Relaxed surfaces of CaPt6O8 (Pm-3)

Miller indices refer to the conventional cell with roughly a = 5.7 Å. A slab's termination, or an adsorbate's site, needn't be the most stable one. Unless it was free, the lattice is the bulk crystal's, which may come from another functional.

A (100) slab (4 Ca, 32 O and 24 Pt atoms), relaxed in r2SCAN:
60
Lattice="5.6997 0 0 0 11.3994 0 0 0 26.4194" pbc="T T F"
Ca 0 0.62 7.661
Pt 1.565 8.515 8.632
Pt 4.134 8.515 8.632
O 1.401 6.6 8.749
O 4.299 6.6 8.749
O 1.345 10.478 8.7
O 4.354 10.478 8.7
Pt 2.85 0.382 9.052
O 1.355 1.644 9.064
O 4.345 1.644 9.064
O 1.354 4.082 9.08
O 4.345 4.082 9.08
Pt 2.85 5.236 9.119
Pt 0 6.781 10.184
Pt 0 10.255 10.223
Pt 0 1.536 10.509
Pt 0 4.126 10.463
O 1.383 6.989 11.69
O 4.317 6.989 11.69
O 1.373 10.058 11.717
O 4.327 10.058 11.717
Pt 2.85 0.029 11.828
Pt 2.85 5.606 11.81
O 1.39 1.391 11.988
O 4.309 1.391 11.988
O 1.396 4.232 11.961
O 4.303 4.232 11.961
Pt 1.449 8.517 13.023
Pt 4.251 8.517 13.023
Ca 0 5.669 13.183
Ca 0 11.368 13.237
Pt 1.449 2.818 13.396
Pt 4.251 2.818 13.396
O 1.39 7.091 14.431
O 4.309 7.091 14.431
O 1.396 9.932 14.458
O 4.303 9.932 14.458
Pt 2.85 5.729 14.591
Pt 2.85 11.306 14.609
O 1.383 1.29 14.729
O 4.317 1.29 14.729
O 1.373 4.358 14.703
O 4.327 4.358 14.703
Pt 0 7.236 15.911
Pt 0 9.826 15.957
Pt 0 1.081 16.236
Pt 0 4.555 16.196
O 1.354 9.781 17.34
O 4.345 9.781 17.34
Pt 2.85 10.936 17.3
Pt 2.85 6.082 17.367
O 1.355 7.344 17.356
O 4.345 7.344 17.356
O 1.401 0.9 17.67
O 4.299 0.9 17.67
O 1.345 4.779 17.72
O 4.354 4.779 17.72
Pt 1.565 2.815 17.788
Pt 4.134 2.815 17.788
Ca 0 6.32 18.759

A (100) slab (2 Ca, 16 O and 12 Pt atoms), relaxed in r2SCAN with the first 15 atoms held:
30
Lattice="5.6997 0 0 0 5.6997 0 0 0 25.0238" pbc="T T F"
Ca 0 0 10.36
Pt 2.85 1.454 10.36
Pt 2.85 4.245 10.36
O 1.384 1.384 11.744
O 4.316 1.384 11.744
O 1.384 4.316 11.744
O 4.316 4.316 11.744
Pt 0 2.85 11.814
Pt 1.454 0 13.21
Pt 4.245 0 13.21
Pt 0 2.85 14.605
O 1.384 1.384 14.676
O 4.316 1.384 14.676
O 1.384 4.316 14.676
O 4.316 4.316 14.676
Pt 1.498 0 7.517
Pt 4.201 0 7.517
Pt 0 2.85 8.925
O 1.388 1.426 8.976
O 4.312 1.426 8.976
O 1.388 4.274 8.976
O 4.312 4.274 8.976
Pt 2.85 1.473 16.1
Pt 2.85 4.226 16.1
Ca 0 0 16.273
Pt 0 2.85 17.328
O 1.387 1.471 17.365
O 4.313 1.471 17.365
O 1.387 4.228 17.365
O 4.313 4.228 17.365

A (111) slab (4 Ca, 32 O and 24 Pt atoms), relaxed in r2SCAN:
60
Lattice="8.0606 0 0 4.0303 6.9807 0 0 0 26.6802" pbc="T T F"
O 0 0 7.629
O 6.094 3.424 7.62
O 10.109 3.566 7.62
O 7.978 6.972 7.62
Pt 1.977 0.093 7.773
Pt 6.991 1.666 7.773
Pt 3.123 5.222 7.773
Ca 8.061 4.654 8.045
Pt 4.978 0.568 9.215
Pt 2.033 2.385 9.215
O 8.096 2.525 9.2
Pt 5.08 4.027 9.215
O 6.199 5.687 9.2
O 9.886 5.749 9.2
O 4.03 2.327 9.327
O 8.061 4.654 10.766
O 2.059 1.188 10.894
O 6.002 1.189 10.894
Pt 7.079 2.908 10.888
O 4.03 4.604 10.894
Pt 10.063 4.677 10.888
Pt 7.039 6.377 10.888
Ca 4.03 2.327 11.697
O 4.029 0.064 12.492
Pt 9.048 1.756 12.497
O 2.072 3.459 12.492
O 5.99 3.457 12.492
Pt 5.057 5.247 12.497
Pt 10.076 6.958 12.497
O 0 0 12.592
O 4.03 2.327 14.088
Pt 3.043 0.571 14.183
Pt 6.045 2.35 14.183
O 8.062 2.262 14.188
Pt 3.003 4.06 14.183
O 5.989 5.848 14.188
O 10.131 5.851 14.188
Ca 0 0 14.984
O 1.972 1.138 15.786
O 6.089 1.138 15.786
Pt 9.082 2.931 15.793
Pt 6.058 4.631 15.793
O 4.03 4.704 15.786
Pt 9.042 6.4 15.793
O 8.061 4.654 15.915
O 0 0 17.353
Pt 7.113 1.759 17.465
O 6.235 3.558 17.48
O 9.922 3.62 17.48
Pt 11.041 5.28 17.465
O 8.025 6.783 17.48
Pt 6.028 6.922 17.465
Ca 8.061 4.654 18.635
Pt 5.1 0.661 18.907
Pt 2.053 2.234 18.907
Pt 4.938 4.086 18.907
O 4.03 2.327 19.051
O 8.143 2.336 19.061
O 6.012 5.742 19.061
O 10.027 5.884 19.061

A (110) slab (3 Ca, 24 O and 18 Pt atoms), relaxed in r2SCAN with the first 20 atoms held:
45
Lattice="5.6997 0 0 0 8.0606 0 0 0 27.1109" pbc="T T F"
O 1.384 2.073 11.54
O 4.316 2.073 11.54
Ca 0 4.03 11.54
O 1.384 5.987 11.54
O 4.316 5.987 11.54
Pt 0 7.074 12.527
Pt 2.85 5.059 12.569
O 1.384 4.03 13.497
O 4.316 4.03 13.497
O 1.384 0 13.614
O 4.316 0 13.614
Pt 1.454 2.015 13.555
Pt 4.245 2.015 13.555
Pt 2.85 7.032 14.542
Pt 0 5.017 14.584
Ca 0 0 15.571
O 1.384 1.957 15.571
O 4.316 1.957 15.571
O 1.384 6.104 15.571
O 4.316 6.104 15.571
Ca 0 0.154 7.507
O 1.376 1.915 7.526
O 4.324 1.915 7.526
Pt 2.85 1.045 8.525
Pt 0 2.946 8.539
Pt 1.443 6.021 9.418
Pt 4.257 6.021 9.418
O 1.354 8.032 9.394
O 4.346 8.032 9.394
O 1.396 4.02 9.55
O 4.304 4.02 9.55
Pt 2.85 3.03 10.518
Pt 0 0.939 10.553
Pt 2.85 0.958 16.56
Pt 0 3.078 16.595
O 1.364 7.998 17.513
O 4.336 7.998 17.513
Pt 1.448 5.967 17.594
Pt 4.252 5.967 17.594
O 1.379 4.006 17.696
O 4.32 4.006 17.696
Pt 2.85 2.912 18.507
Pt 0 1.076 18.597
O 1.515 1.82 19.405
O 4.184 1.82 19.405

A (211) slab (5 Ca, 40 O and 30 Pt atoms), relaxed in r2SCAN:
75
Lattice="8.0606 0 0 0 9.8722 0 0 0 26.7217" pbc="T T F"
O 5.984 7.356 7.603
O 2.09 2.516 7.682
Pt 5.073 8.873 8.238
Pt 3.158 4.027 8.327
Ca 0.044 3.29 8.5
O 4.055 5.772 8.643
O 4.084 0.759 8.71
O 0.059 0.967 8.708
O 8.044 5.657 8.691
Pt 6.058 5.813 8.736
Pt 2.048 0.888 8.789
Pt 5.126 2.398 9.229
Pt 3.008 7.317 9.321
O 6.17 4.047 9.769
O 1.895 4.092 9.861
O 2.034 9.033 9.891
O 5.996 9.112 9.98
Pt 7.111 0.858 10.407
Pt 0.989 5.788 10.403
O 0.001 2.531 10.905
Ca 3.998 0.048 11.006
Pt 6.051 7.407 11.049
O 3.999 2.436 11.118
Pt 2.007 2.518 11.108
O 8.055 7.385 11.11
O 4.044 7.523 11.085
Pt 7.032 4.094 11.585
Pt 0.975 9.075 11.595
O 5.985 0.809 12.148
O 2.027 0.822 12.174
O 1.961 5.786 12.22
O 6.098 5.777 12.221
Pt 5.057 2.481 12.782
Pt 3.036 7.388 12.799
Pt 2.016 4.091 13.339
O 8.06 4.183 13.347
O 4.025 9.084 13.269
Ca 0 6.581 13.361
O 0.001 8.98 13.375
Pt 6.045 9.072 13.383
O 4.035 4.079 13.452
Pt 3.003 0.81 13.94
Pt 5.024 5.775 13.923
O 6.033 2.469 14.548
O 1.963 7.386 14.501
O 6.1 7.377 14.501
O 2.076 2.482 14.573
Pt 7.086 4.088 15.126
Pt 1.029 9.069 15.136
Pt 6.054 0.773 15.614
O 4.062 0.855 15.604
O 4.017 5.64 15.636
O 0.005 5.778 15.612
Ca 4.063 3.243 15.716
Pt 2.01 5.756 15.673
O 8.059 0.76 15.817
Pt 0.95 2.433 16.314
Pt 7.072 7.375 16.319
O 2.065 4.051 16.742
O 6.026 4.13 16.831
O 6.165 9.07 16.861
O 1.891 9.116 16.953
Pt 5.052 5.846 17.401
Pt 2.934 0.893 17.492
Pt 6.013 2.402 17.933
O 8.001 2.323 18.014
O 3.977 2.532 18.012
Pt 2.003 7.35 17.986
O 0.017 7.506 18.03
O 4.005 7.391 18.078
Ca 8.017 0.001 18.221
Pt 4.903 9.136 18.395
Pt 2.988 4.29 18.483
O 5.971 0.774 19.039
O 2.077 5.807 19.119

A (221) slab (6 Ca, 48 O and 36 Pt atoms), relaxed in r2SCAN with the first 33 atoms held:
90
Lattice="8.0606 0 0 4.0303 12.0909 0 0 0 27.3419" pbc="T T F"
Ca 8.061 2.687 11.771
Pt 9.089 5.717 11.752
Pt 11.063 11.748 11.791
O 1.957 3.991 12.232
O 6.104 3.991 12.232
O 4.03 10.056 12.177
O 8.061 10.018 12.287
Pt 6.045 10.103 12.256
Pt 5.017 2.358 12.701
Pt 3.043 8.39 12.741
Pt 2.015 0.644 13.186
O 8.061 0.73 13.155
O 6.104 6.756 13.21
O 10.018 6.756 13.21
O 4.03 0.691 13.265
Pt 7.032 5.031 13.691
Ca 8.061 8.061 13.671
Pt 9.089 11.09 13.651
O 8.061 3.339 14.077
O 6.104 9.365 14.132
O 10.018 9.365 14.132
O 4.03 3.3 14.187
Pt 2.015 3.386 14.156
Pt 7.074 1.672 14.64
Pt 5.017 7.732 14.601
O 2.073 0.039 15.11
O 5.987 0.039 15.11
Pt 2.015 6.018 15.086
O 8.061 6.104 15.055
O 4.03 6.065 15.165
Ca 4.03 1.343 15.571
Pt 5.059 4.373 15.551
Pt 7.032 10.405 15.59
O 2.164 2.73 7.567
Ca 3.901 4.122 7.925
Pt 3.026 1.048 8.182
O 2.122 5.359 8.426
O 3.938 11.467 8.503
O 8.054 11.47 8.545
Pt 10.036 11.618 8.633
Pt 9.18 3.724 8.938
Pt 7.136 9.802 9.128
Pt 6.103 2.164 9.269
O 4.121 2.271 9.305
O 8.084 2.096 9.424
O 10.143 8.09 9.406
O 6.074 8.156 9.408
Ca 4.041 9.334 9.609
Pt 0.956 0.376 9.855
Pt 2.979 6.395 9.877
O 4.073 4.716 10.196
Pt 6.086 4.761 10.248
O 8.09 4.683 10.352
O 10.213 10.641 10.364
O 5.863 10.717 10.352
Pt 9.111 9.025 10.822
Pt 3.102 3.057 10.858
Pt 6.056 7.396 11.244
O 4.039 7.502 11.217
O 1.993 1.405 11.318
O 6.088 1.36 11.355
O 8.076 7.402 11.375
O 2.039 2.63 16.029
O 5.993 2.653 15.997
O 8.049 8.717 15.965
O 4.024 8.615 16.141
Pt 10.068 8.713 16.093
Pt 0.935 0.965 16.497
Pt 7.016 7.098 16.519
O 2.215 5.409 16.996
O 5.911 5.487 16.97
Pt 10.121 11.357 16.992
O 8.08 11.455 16.966
O 4.028 11.391 17.06
Pt 5.115 9.764 17.439
Pt 3.11 3.657 17.461
Ca 4.03 6.807 17.782
O 4.067 1.916 17.851
O 5.987 8.046 17.926
O 10.038 7.955 17.926
O 8.011 1.734 18.039
Pt 6.072 1.911 17.954
Pt 8.996 6.305 18.225
Pt 2.94 0.265 18.434
Pt 6.115 4.516 18.694
O 8.098 4.605 18.786
O 4.152 4.66 18.826
O 6.169 10.689 18.767
Pt 1.07 2.941 19.124
O 2.181 1.485 19.649
